Relaxed surfaces of PdFeP (Pnma)

Miller indices refer to the conventional cell with roughly a = 5.9 Å, b = 3.8 Å, c = 7.0 Å. A slab's termination, or an adsorbate's site, needn't be the most stable one. Unless it was free, the lattice is the bulk crystal's, which may come from another functional.

A (101) slab (12 Fe, 12 P and 12 Pd atoms, net moment 2.1 μB), relaxed in r2SCAN:
36
Lattice="3.6436 0 0 0 9.1071 0 0 0 26.7873" pbc="T T F"
Pd 2.733 1.806 7.378
P 0.911 8.977 7.431
Pd 0.911 6.604 7.659
Fe 2.733 4.54 7.853
P 0.911 3.28 8.198
Fe 2.733 8.432 8.551
Fe 0.911 1.215 9.219
P 2.733 6.291 9.221
Fe 0.911 4.965 9.815
Pd 2.733 3.04 10.306
P 2.733 0.575 10.375
Pd 0.911 7.827 10.542
Pd 2.733 6.006 11.658
P 0.911 4.194 11.906
Pd 0.911 1.756 12.014
Fe 2.733 8.838 12.414
P 0.911 7.641 12.969
Fe 2.733 3.567 13.104
Fe 0.911 5.54 13.684
P 2.733 1.466 13.818
Fe 0.911 0.269 14.373
Pd 2.733 7.351 14.773
P 2.733 4.913 14.881
Pd 0.911 3.101 15.13
Pd 2.733 1.28 16.245
P 0.911 8.532 16.413
Pd 0.911 6.067 16.482
Fe 2.733 4.142 16.973
P 0.911 2.816 17.566
Fe 2.733 7.892 17.568
Fe 0.911 0.675 18.236
P 2.733 5.827 18.589
Fe 0.911 4.567 18.935
Pd 2.733 2.503 19.128
P 2.733 0.13 19.356
Pd 0.911 7.301 19.409

A (201) slab (16 Fe, 16 P and 16 Pd atoms, net moment 3 μB), relaxed in r2SCAN:
48
Lattice="3.6436 0 0 0 14.5532 0 0 0 24.8797" pbc="T T F"
P 0.911 13.217 7.108
Fe 2.733 0.006 7.43
Fe 0.911 11.028 7.372
Pd 0.911 2.197 7.679
Pd 0.911 8.381 7.979
P 2.733 9.891 8.016
P 0.911 4.551 8.112
Pd 2.733 6.309 8.555
Fe 2.733 3.691 9.021
Pd 2.733 12.32 8.959
P 2.733 1.516 9.075
Fe 0.911 14.426 9.105
Fe 2.733 8.738 9.976
Fe 0.911 5.209 10.241
P 0.911 7.418 10.17
Pd 0.911 10.715 10.341
Pd 0.911 2.435 10.74
P 0.911 13.044 10.895
P 2.733 4.242 11.133
Pd 2.733 0.325 11.181
Pd 2.733 6.579 11.824
P 2.733 9.927 11.9
Fe 2.733 12.133 11.882
Fe 0.911 8.603 12.082
Fe 2.733 2.795 12.798
P 0.911 1.471 12.98
Fe 0.911 13.819 12.998
Pd 0.911 4.819 13.055
P 0.911 7.156 13.746
Pd 0.911 11.073 13.699
P 2.733 12.907 13.985
Pd 2.733 8.963 14.14
Pd 2.733 0.683 14.539
Fe 2.733 6.189 14.638
P 2.733 3.98 14.71
Fe 0.911 2.66 14.904
P 0.911 9.882 15.805
Fe 2.733 11.525 15.775
Fe 0.911 7.707 15.859
Pd 0.911 13.631 15.92
Pd 0.911 5.089 16.325
P 2.733 6.847 16.767
P 0.911 1.507 16.864
Pd 2.733 3.017 16.9
Pd 2.733 9.201 17.201
Fe 0.911 11.393 17.449
Fe 2.733 0.37 17.508
P 2.733 12.734 17.772
